Relaxed structures from a DFT study of an N dangling bond (backed by two Si) near the interface of Si3N4 on Si(001)

They can include metastable forms and reference structures, such as a clean host or a free molecule. Learned potentials proposed many of the starting structures, and made any amorphous part.

A reaction's end (H19N72Si163, net moment 1 μB), relaxed in HSE06:
254
Lattice="11.5491 0 0 0 11.5491 0 0.5542 0.4135 28.1478" pbc="T T T"
H 7.191 2.441 0.007
N 6.9 3.416 0.08
H 7.865 6.753 0.068
N 8.462 8.564 0.058
Si 6.701 8.854 0.133
N 6.606 10.567 0.144
N 11.449 4.934 0.156
H 0.138 5.902 0.324
N 4.18 0.112 0.496
N 4.068 3.911 0.483
Si 9.765 0.378 0.779
Si 9.965 4.471 1.007
Si 9.882 8.424 1.004
Si 2.519 3.412 1.139
Si 5.664 3.745 1.231
Si 2.591 11.462 1.192
Si 2.902 7.683 1.37
Si 5.653 11.341 1.375
Si 5.294 7.801 1.639
Si 9.978 2.282 2.265
Si 2.186 5.619 2.363
Si 9.849 6.324 2.427
Si 5.928 5.749 2.54
Si 5.981 1.849 2.576
Si 2.226 9.605 2.585
Si 9.754 10.104 2.583
Si 2.303 1.745 2.687
Si 5.747 9.667 2.971
Si 8.027 2.122 3.736
Si 0.254 6.007 3.731
Si 0.244 2.095 3.796
Si 7.918 6.02 3.789
Si 0.202 9.86 3.837
Si 4.011 5.733 3.915
Si 7.863 9.845 3.973
Si 4.157 1.899 4.07
Si 3.872 9.733 4.254
Si 7.956 4.048 5.13
Si 0.22 4.064 5.128
Si 0.212 0.21 5.245
Si 0.213 7.882 5.178
Si 7.926 0.257 5.256
Si 4.065 3.894 5.322
Si 3.98 7.68 5.323
Si 7.886 7.863 5.253
Si 4.022 0.112 5.529
Si 9.855 4.035 6.524
Si 9.84 0.171 6.626
Si 2.089 4.006 6.588
Si 6.043 4.014 6.57
Si 2.062 7.833 6.638
Si 5.955 7.834 6.604
Si 9.838 7.85 6.566
Si 2.045 0.199 6.737
Si 6.037 0.176 6.703
Si 9.834 2.144 7.938
Si 9.831 5.934 7.94
Si 2.058 2.15 8.024
Si 6 2.14 7.995
Si 2.074 5.917 7.973
Si 5.986 5.923 7.96
Si 5.991 9.748 7.986
Si 2.088 9.756 7.998
Si 9.826 9.759 7.967
Si 4.032 2.159 9.313
Si 7.927 2.155 9.329
Si 11.725 5.936 9.343
Si 4.027 5.959 9.291
Si 7.902 5.95 9.312
Si 7.9 9.74 9.349
Si 4.039 9.775 9.319
Si 11.7 2.156 9.373
Si 11.732 9.746 9.367
Si 4.028 0.19 10.604
Si 7.901 0.188 10.607
Si 11.723 0.18 10.638
Si 4.011 4.08 10.689
Si 7.889 4.075 10.719
Si 4.025 7.849 10.704
Si 7.881 7.821 10.741
Si 11.722 4.073 10.753
Si 11.734 7.822 10.754
Si 5.96 0.239 11.925
Si 2.111 0.22 11.961
Si 5.923 4.106 12.046
Si 9.801 11.687 11.972
Si 2.118 4.1 12.1
Si 9.801 4.096 12.096
Si 2.125 7.844 12.123
Si 5.925 7.84 12.101
Si 9.8 7.799 12.109
Si 5.882 2.148 13.309
Si 9.804 2.082 13.261
Si 2.072 9.872 13.328
Si 5.98 9.886 13.271
Si 2.145 2.123 13.351
Si 9.79 9.776 13.353
Si 5.883 5.933 13.561
Si 9.801 5.943 13.596
Si 2.14 5.952 13.603
Si 7.851 2.059 14.523
Si 11.722 2.054 14.586
Si 4.047 10.049 14.56
Si 7.857 9.764 14.677
Si 11.7 9.806 14.706
Si 4.024 2.228 14.783
Si 7.81 5.881 14.92
Si 11.757 5.955 14.985
Si 4.024 5.952 15.111
Si 7.838 11.757 15.906
Si 4.113 8.251 15.962
Si 11.622 11.757 16.005
Si 4.003 0.312 16.108
Si 7.867 3.782 16.071
Si 11.708 3.822 16.087
Si 7.758 7.901 16.148
Si 11.821 8.014 16.238
Si 3.99 3.848 16.561
H 9.593 9.838 17.105
Si 9.664 0.713 17.267
Si 9.79 3.188 17.284
Si 9.725 8.351 17.304
Si 1.975 0.275 17.372
Si 2.343 8.721 17.37
Si 6.016 11.755 17.368
Si 5.889 8.58 17.462
Si 6.163 3.284 17.63
Si 1.799 3.339 17.715
N 6.065 10.188 18.156
N 2.088 10.283 18.22
N 6.259 1.622 18.413
N 1.612 1.677 18.443
N 2.761 7.46 18.501
N 5.628 7.436 18.738
H 6.375 6.759 18.846
H 11.563 7.172 18.806
N 9.805 4.035 18.866
N 6.654 4.395 18.932
N 1.335 4.539 18.928
H 6.77 10.148 18.899
N 4.012 5.147 19.416
Si 4.154 6.879 19.397
N 11.099 9.917 19.394
Si 9.901 11.18 19.378
Si 1.327 7.337 19.46
Si 9.791 8.743 19.618
Si 8.226 4.112 19.672
Si 1.209 10.18 19.742
Si 11.329 4.277 19.761
Si 0.758 1.401 20.004
N 8.744 10.108 20.127
N 10.648 0.916 20.159
Si 6.389 1.776 20.166
Si 5.374 4.383 20.179
Si 2.473 4.921 20.247
H 10.025 1.688 20.363
N 1.578 8.741 20.464
N 7.817 2.663 20.59
N 0.502 2.948 20.644
N 5.091 2.794 20.672
N 1.558 11.572 20.746
N 1.707 6.349 20.752
H 3.897 10.309 20.752
N 9.249 7.779 20.975
N 8.394 5.068 21.099
H 6.075 8.67 21.059
N 4.106 7.218 21.17
N 10.94 5.075 21.281
N 5.957 0.647 21.406
Si 2.511 7.742 21.462
H 6.527 5.851 21.626
Si 8.308 9.239 21.593
N 5.766 5.188 21.653
Si 9.59 6.177 21.711
N 6.581 9.311 21.665
N 3.082 4.434 21.816
N 3.931 10.458 21.758
Si 11.239 3.488 22.036
Si 8.311 3.598 21.991
Si 4.881 1.869 22.124
Si 4.268 5.766 22.222
Si 5.635 10.673 22.155
Si 2.616 11.531 22.163
N 3.168 1.623 22.333
N 9.782 2.752 22.358
H 11.491 8.649 22.428
Si 2.503 3.15 22.829
H 10.954 11.539 22.814
N 11.194 7.865 22.996
N 2.254 8.085 23.023
N 0.82 3.058 23.207
N 8.923 9.519 23.233
N 9.216 6.399 23.442
N 8.018 3.786 23.709
N 1.98 10.89 23.701
N 5.463 2.156 23.77
N 5.853 11.014 23.828
N 10.818 11.512 23.821
N 8.208 0.92 23.867
Si 9.115 2.378 23.886
N 4.221 5.989 23.941
Si 1.018 7.381 23.882
Si 9.745 8.058 23.852
N 1.352 5.768 24.124
H 4.196 7.995 24.2
Si 2.472 9.294 24.191
Si 9.172 11.033 24.198
Si 6.548 0.93 24.39
N 3.066 3.543 24.386
Si 8.38 5.287 24.522
H 6.421 8.721 24.501
H 0.616 5.247 24.589
N 4.045 8.925 24.572
Si 0.736 11.552 24.745
Si 12.007 2.745 24.829
Si 2.839 5.22 24.767
Si 5.458 9.736 24.923
N 10.298 2.501 25.047
N 7.074 6.25 25.025
Si 4.473 2.816 25.054
Si 5.489 5.698 25.076
N 1.298 8.439 25.226
N 1.291 1.468 25.52
N 10.094 8.355 25.573
N 5.204 4.166 25.805
N 11.955 4.055 25.93
N 8.789 10.743 25.869
N 9.129 4.841 26.052
N 11.87 10.705 26.129
N 6.607 0.998 26.152
N 3.958 1.659 26.25
Si 11.635 9.023 26.227
Si 10.317 3.678 26.253
N 4.942 10.465 26.397
N 2.812 5.347 26.516
Si 8.854 9.137 26.466
N 5.205 6.53 26.649
Si 6.83 7.012 26.604
N 7.199 8.664 26.624
Si 5.075 0.52 26.905
Si 2.35 1.674 26.896
H 4.284 9.861 26.868
Si 7.988 11.843 26.997
Si 4.442 5.066 27.101
Si 1.448 4.527 27.172
H 10.235 3.152 27.625
Si 8.617 4.971 27.734
Si 12.062 11.014 27.799
N 9.054 1.188 27.93
N 2.122 3.132 27.916
N 7.799 6.432 27.883
N 11.715 9.213 28.015
N 2.06 11.851 27.97
H 3.081 8.292 28.091

A reaction's end (H17N72Si163, net moment 1 μB), relaxed in HSE06:
252
Lattice="11.5491 0 0 0 11.5491 0 0.5542 0.4135 28.1478" pbc="T T T"
N 6.87 3.528 0.036
Si 6.568 8.937 0.035
N 11.414 5.001 0.111
N 6.552 10.624 0.117
H 0.092 5.977 0.255
N 4.045 3.931 0.465
N 4.151 0.197 0.558
Si 9.704 0.451 0.797
Si 9.927 4.545 0.979
Si 9.719 8.47 0.961
Si 2.49 3.456 1.139
Si 5.645 3.796 1.211
Si 2.542 11.511 1.229
Si 2.821 7.718 1.346
Si 5.64 11.401 1.403
Si 5.216 7.826 1.553
Si 9.961 2.36 2.216
Si 2.13 5.651 2.344
Si 9.774 6.385 2.368
Si 5.889 5.8 2.511
Si 9.631 10.202 2.481
Si 5.986 1.908 2.571
Si 2.167 9.636 2.581
Si 2.269 1.8 2.699
Si 5.717 9.673 2.93
Si 8.031 2.154 3.722
Si 0.187 6.05 3.698
Si 0.199 2.142 3.783
Si 7.878 6.047 3.77
Si 0.1 9.879 3.767
Si 3.968 5.769 3.886
Si 7.826 9.845 3.953
Si 4.145 1.926 4.054
Si 3.842 9.735 4.223
Si 0.181 4.104 5.106
Si 7.928 4.074 5.113
Si 0.168 7.921 5.14
Si 0.164 0.22 5.193
Si 7.893 0.267 5.226
Si 7.853 7.883 5.24
Si 4.046 3.924 5.301
Si 3.95 7.697 5.315
Si 4.005 0.122 5.497
Si 9.826 4.054 6.514
Si 9.809 0.177 6.601
Si 2.061 4.029 6.561
Si 6.02 4.029 6.559
Si 2.022 7.845 6.612
Si 5.93 7.837 6.598
Si 9.81 7.856 6.552
Si 2.011 0.201 6.689
Si 6.013 0.184 6.686
Si 9.81 2.149 7.917
Si 9.811 5.946 7.935
Si 5.977 2.147 7.981
Si 2.037 2.153 7.986
Si 2.052 5.93 7.958
Si 5.967 5.93 7.958
Si 2.066 9.766 7.974
Si 5.971 9.754 7.974
Si 9.805 9.765 7.951
Si 4.007 2.154 9.294
Si 7.909 2.15 9.318
Si 11.684 2.151 9.35
Si 7.886 5.947 9.312
Si 11.71 5.931 9.336
Si 4.007 5.956 9.284
Si 7.884 9.738 9.341
Si 4.018 9.773 9.305
Si 11.715 9.744 9.352
Si 4.016 0.185 10.594
Si 7.89 0.183 10.603
Si 11.714 0.175 10.625
Si 3.998 4.071 10.68
Si 7.88 4.066 10.716
Si 11.714 4.061 10.742
Si 4.014 7.845 10.698
Si 7.87 7.818 10.74
Si 11.725 7.816 10.747
Si 5.948 0.222 11.922
Si 2.102 0.204 11.956
Si 5.913 4.086 12.044
Si 9.797 11.673 11.967
Si 2.11 4.08 12.096
Si 9.796 4.074 12.092
Si 2.118 7.83 12.121
Si 5.916 7.828 12.101
Si 9.795 7.784 12.109
Si 5.882 2.126 13.313
Si 9.807 2.061 13.267
Si 2.071 9.856 13.329
Si 5.976 9.87 13.278
Si 2.145 2.103 13.352
Si 9.794 9.76 13.355
Si 2.14 5.931 13.601
Si 5.881 5.913 13.562
Si 9.801 5.919 13.595
Si 7.854 2.023 14.528
Si 11.728 2.027 14.594
Si 4.044 10.021 14.571
Si 7.862 9.741 14.68
Si 11.707 9.779 14.714
Si 4.025 2.192 14.79
Si 7.812 5.847 14.924
Si 11.762 5.927 14.987
Si 4.025 5.922 15.115
Si 7.852 11.725 15.924
Si 4.117 8.22 15.974
Si 11.645 11.728 16.018
Si 4.014 0.279 16.126
Si 7.867 3.74 16.08
Si 11.721 3.793 16.099
Si 7.775 7.871 16.149
Si 11.842 7.981 16.246
Si 3.997 3.805 16.571
H 9.625 9.808 17.124
Si 9.689 0.679 17.281
Si 9.8 3.152 17.283
Si 9.748 8.317 17.306
Si 2.355 8.683 17.399
Si 6.031 11.704 17.388
Si 1.992 11.791 17.398
Si 5.906 8.533 17.462
Si 6.172 3.214 17.647
Si 1.813 3.315 17.736
N 6.083 10.134 18.171
N 2.11 10.25 18.255
N 1.632 1.647 18.474
N 6.279 1.553 18.456
N 2.769 7.443 18.554
N 5.649 7.379 18.732
H 6.373 6.671 18.797
N 9.811 3.995 18.869
N 6.653 4.334 18.943
N 1.344 4.532 18.946
H 11.593 7.209 18.909
H 6.816 10.097 18.886
N 4.021 5.104 19.433
Si 4.178 6.837 19.411
N 11.146 9.883 19.441
Si 9.945 11.148 19.394
Si 1.365 7.348 19.556
Si 9.837 8.712 19.616
Si 8.232 4.067 19.667
Si 11.337 4.247 19.755
Si 1.258 10.155 19.792
Si 0.794 1.369 20.04
N 8.769 10.073 20.119
N 10.686 0.866 20.211
Si 6.42 1.699 20.214
Si 5.373 4.307 20.189
Si 2.478 4.906 20.269
H 10.066 1.644 20.404
N 7.83 2.627 20.611
N 1.655 8.746 20.564
N 5.111 2.711 20.702
N 0.509 2.924 20.65
N 1.756 6.345 20.832
N 1.608 11.543 20.799
H 3.991 10.21 20.912
N 9.31 7.762 20.987
N 8.402 5.051 21.08
H 6.138 8.661 21.053
N 4.17 7.177 21.181
N 10.957 5.064 21.264
N 5.999 0.572 21.503
Si 2.602 7.736 21.544
H 6.532 5.792 21.595
Si 8.366 9.218 21.595
N 5.79 5.109 21.659
Si 9.605 6.15 21.682
N 6.638 9.237 21.726
N 3.103 4.378 21.809
N 3.999 10.406 21.912
Si 11.254 3.484 22.036
Si 8.311 3.592 21.988
Si 4.889 1.798 22.154
Si 4.296 5.709 22.215
Si 2.653 11.483 22.233
Si 5.715 10.584 22.284
N 3.177 1.582 22.359
N 9.79 2.769 22.368
H 11.611 8.747 22.477
Si 2.511 3.114 22.83
H 11.013 11.581 22.803
N 11.329 7.958 23.044
N 2.453 8.095 23.135
N 0.828 3.051 23.209
N 8.982 9.539 23.223
N 9.29 6.42 23.414
N 8.009 3.808 23.698
N 5.442 2.023 23.815
Si 9.834 8.082 23.818
N 2.062 10.854 23.789
N 10.876 11.543 23.811
N 8.225 0.947 23.863
Si 9.117 2.413 23.895
N 4.219 5.93 23.91
Si 1.131 7.434 23.937
N 6.076 10.809 23.998
N 1.377 5.793 24.1
Si 9.225 11.079 24.176
Si 2.646 9.278 24.335
Si 6.592 0.878 24.442
N 3.075 3.517 24.379
H 0.612 5.285 24.53
Si 8.394 5.325 24.475
Si 2.842 5.198 24.747
Si 11.999 2.758 24.834
Si 0.782 11.554 24.768
N 7.043 6.288 24.892
N 4.216 8.91 24.874
Si 5.48 5.658 25.015
N 10.291 2.528 25.058
Si 4.467 2.79 25.065
N 1.387 8.45 25.32
Si 5.611 9.752 25.281
N 1.289 1.49 25.533
N 10.098 8.399 25.544
N 5.229 4.141 25.782
N 8.798 10.829 25.849
N 11.954 4.091 25.902
N 9.119 4.888 26.009
N 11.873 10.726 26.141
N 6.573 0.995 26.185
Si 10.314 3.729 26.244
N 3.925 1.702 26.297
N 6.995 8.822 26.274
Si 11.651 9.05 26.251
Si 8.822 9.219 26.346
Si 6.776 7.056 26.446
N 2.82 5.333 26.49
N 5.201 6.509 26.581
N 4.795 10.527 26.554
Si 2.308 1.708 26.933
Si 5.037 0.617 26.99
Si 7.999 11.927 27.029
Si 4.447 5.053 27.069
H 4.192 9.938 27.111
Si 1.428 4.566 27.16
H 10.255 3.241 27.624
Si 8.589 5.078 27.678
N 7.797 6.579 27.697
Si 11.989 11.079 27.818
N 9.027 1.315 27.9
N 2.075 3.173 27.932
N 11.598 9.258 28.017
N 2.028 11.881 27.993
H 7.761 2.975 28.125
H 8.4 7.309 28.062
H 2.998 8.317 28.063
N 8.846 8.994 28.055
